Relaxed structures: V5Ru2

Films of V5Ru2 with (100) faces were cut to different thicknesses. Each has the bulk's composition, and bare surfaces. Indices refer to the conventional cell of the ordered crystal (C2/m). On the cubic axes of the simpler crystal in which V and Ru aren't told apart, (100) is of the type {210}. The in-plane lattice was held at the bulk's, and all atoms relaxed.

The (100) surface of V5Ru2 (C2/m), 4.6 Å film, relaxed in r2SCAN:
7
Lattice="2.9635 0 0 0 6.6383 0 0 0 16.9789" pbc="T T F"
V 0 5.359 6.635
V 1.482 3.4 7.203
Ru 0 1.357 7.863
V 1.482 5.963 8.489
Ru 0 3.93 9.116
V 1.482 1.887 9.776
V 0 6.566 10.344

The (100) surface of V5Ru2 (C2/m), 4.6 Å film, relaxed in PBEsol:
7
Lattice="2.9454 0 0 0 6.6053 0 0 0 16.9789" pbc="T T F"
V 0 5.312 6.652
V 1.473 3.378 7.205
Ru 0 1.347 7.86
V 1.473 5.933 8.489
Ru 0 3.914 9.119
V 1.473 1.883 9.774
V 0 6.553 10.327

The (100) surface of V5Ru2 (C2/m), 13.9 Å film, relaxed in r2SCAN:
21
Lattice="2.9635 0 0 0 6.6383 0 0 0 26.2778" pbc="T T F"
V 0 5.253 6.611
V 1.482 3.352 7.096
Ru 0 1.353 7.863
V 1.482 5.956 8.408
Ru 0 3.965 9.136
V 1.482 1.945 9.77
V 0 6.597 10.473
V 1.482 4.624 11.133
V 0 2.647 11.779
Ru 1.482 0.645 12.465
V 0 5.287 13.139
Ru 1.482 3.291 13.812
V 0 1.288 14.499
V 1.482 5.949 15.145
V 0 3.977 15.805
V 1.482 1.99 16.508
Ru 0 6.608 17.142
V 1.482 4.618 17.869
Ru 0 2.582 18.415
V 1.482 0.584 19.182
V 0 5.321 19.667

The (100) surface of V5Ru2 (C2/m), 13.9 Å film, relaxed in PBEsol:
21
Lattice="2.9454 0 0 0 6.6053 0 0 0 26.2778" pbc="T T F"
V 0 5.245 6.673
V 1.473 3.345 7.142
Ru 0 1.357 7.894
V 1.473 5.932 8.45
Ru 0 3.944 9.169
V 1.473 1.937 9.805
V 0 6.564 10.485
V 1.473 4.607 11.158
V 0 2.639 11.786
Ru 1.473 0.647 12.467
V 0 5.261 13.139
Ru 1.473 3.269 13.811
V 0 1.277 14.492
V 1.473 5.914 15.12
V 0 3.958 15.792
V 1.473 1.979 16.473
Ru 0 6.577 17.109
V 1.473 4.589 17.827
Ru 0 2.559 18.384
V 1.473 0.571 19.136
V 0 5.277 19.605
